Relaxed surfaces of SnGe3Te4 (R3m)

Miller indices refer to the conventional cell with roughly a = 8.4 Å, c = 10.9 Å. A slab's termination, or an adsorbate's site, needn't be the most stable one. Unless it was free, the lattice is the bulk crystal's, which may come from another functional.

A (10-11) slab (9 Ge, 3 Sn and 12 Te atoms), relaxed in r2SCAN with the first 8 atoms held:
24
Lattice="6.2054 0 0 -0.3481 6.1957 0 0 0 29.9937" pbc="T T F"
Ge 2.376 3.62 13.327
Sn 5.509 0.658 13.446
Te 2.295 0.817 13.597
Te 5.17 3.859 13.597
Ge 2.376 0.697 16.41
Ge 5.295 3.784 16.41
Te 5.17 0.979 16.634
Te 1.916 4.055 16.667
Sn 5.574 0.597 7.3
Te 2.32 0.819 7.47
Te 5.17 3.833 7.47
Ge 2.43 3.569 7.571
Ge 2.53 0.529 10.261
Te 5.359 0.8 10.253
Ge 5.471 3.64 10.261
Te 2.095 3.886 10.325
Te 2.069 1.047 19.715
Te 4.928 4.072 19.715
Sn 5.285 0.87 19.879
Ge 2.116 3.866 19.851
Ge 2.274 0.757 22.471
Ge 5.229 3.883 22.471
Te 1.8 4.165 22.639
Te 5.05 1.093 22.819

A (11-20) slab (9 Ge, 3 Sn and 12 Te atoms), relaxed in r2SCAN with the first 12 atoms held:
24
Lattice="6.2054 0 0 0.6962 8.9917 0 0 0 27.0552" pbc="T T F"
Ge 3.133 2.067 11.403
Te 0.339 2.426 11.435
Ge 3.481 6.563 11.389
Te 0.687 6.922 11.357
Sn 0 0 13.528
Te 3.214 0.219 13.528
Ge 6.419 4.308 13.528
Te 3.593 4.681 13.528
Te 0.339 2.426 15.62
Ge 3.133 2.067 15.652
Ge 3.481 6.563 15.666
Te 0.687 6.922 15.698
Te 0.784 7.157 7.176
Ge 3.48 7.04 7.539
Te 3.249 0.209 9.227
Sn 0.421 4.873 9.175
Te 3.672 4.86 9.239
Ge 6.696 8.866 9.294
Te 3.249 0.209 17.828
Te 3.672 4.86 17.817
Ge 6.696 8.866 17.761
Sn 0.421 4.873 17.88
Ge 3.48 7.04 19.517
Te 0.784 7.157 19.879

A (10-11) slab (9 Ge, 3 Sn and 12 Te atoms), relaxed in r2SCAN with the first 8 atoms held:
24
Lattice="6.2054 0 0 -0.3481 6.1957 0 0 0 30.0272" pbc="T T F"
Ge 2.724 0.367 13.327
Ge 5.643 3.455 13.327
Te 5.518 0.649 13.551
Te 2.265 3.726 13.584
Ge 2.376 3.62 16.431
Sn 5.509 0.658 16.55
Te 2.295 0.817 16.7
Te 5.17 3.859 16.7
Te 5.547 0.622 7.324
Te 2.308 3.685 7.483
Ge 2.797 0.276 7.554
Ge 5.738 3.387 7.554
Sn 5.756 0.425 10.335
Te 2.553 0.582 10.338
Ge 2.597 3.411 10.265
Te 5.42 3.614 10.338
Te 1.999 3.977 19.711
Ge 2.427 0.61 19.838
Te 5.269 0.886 19.756
Ge 5.384 3.739 19.838
Ge 2.309 3.683 22.452
Sn 5.48 0.685 22.691
Te 2.225 0.92 22.655
Te 5.064 3.922 22.655

A (10-14) slab (12 Ge, 4 Sn and 16 Te atoms), relaxed in r2SCAN with the first 12 atoms held:
32
Lattice="8.5261 0 0 0 10.5452 0 0 0 24.412" pbc="T T F"
Ge 0 7.623 10.662
Sn 4.263 7.713 10.875
Te 4.263 2.524 11.093
Te 0 2.569 11.084
Ge 2.125 4.187 11.981
Ge 6.402 4.187 11.981
Te 2.17 9.604 12.431
Te 6.356 9.604 12.431
Ge 4.263 0.729 13.308
Sn 0 0.819 13.521
Te 0 6.176 13.738
Te 4.263 6.22 13.73
Te 2.229 2.098 7.287
Te 6.297 2.098 7.287
Sn 0 3.766 8.285
Ge 4.263 3.553 8.42
Te 0 9.313 8.475
Te 4.263 9.372 8.47
Ge 2.129 0.351 9.396
Ge 6.397 0.351 9.396
Te 2.09 5.975 9.834
Te 6.437 5.975 9.834
Ge 2.137 7.891 14.609
Ge 6.389 7.891 14.609
Te 2.095 2.86 15.029
Te 6.431 2.86 15.029
Ge 0 4.477 15.932
Sn 4.263 4.549 16.164
Te 4.263 10.018 16.191
Te 0 9.946 16.357
Ge 2.15 0.998 17.139
Ge 6.376 0.998 17.139

A (0001) slab (9 Ge, 3 Sn and 12 Te atoms), relaxed in r2SCAN with the first 12 atoms held:
24
Lattice="8.5261 0 0 -4.2631 7.3838 0 0 0 25.3841" pbc="T T F"
Ge 2.125 1.227 10.687
Ge 6.402 1.227 10.687
Ge 4.263 4.931 10.687
Sn 0 4.923 10.918
Te 0 0 13.04
Te -2.093 3.714 13.049
Te 2.093 3.714 13.049
Te 0 7.339 13.049
Ge 0 2.469 14.466
Ge -2.125 6.149 14.466
Ge 2.125 6.149 14.466
Sn 4.263 2.461 14.697
Sn 0 0 7.561
Te 0 2.417 9.187
Te -2.17 6.175 9.187
Te 2.17 6.175 9.187
Te 4.263 2.461 9.334
Te 0 4.923 16.602
Te 2.101 1.213 16.672
Te 6.425 1.213 16.672
Te 4.263 4.958 16.672
Ge 4.263 0.067 17.95
Ge 2.189 3.659 17.95
Ge 6.337 3.659 17.95
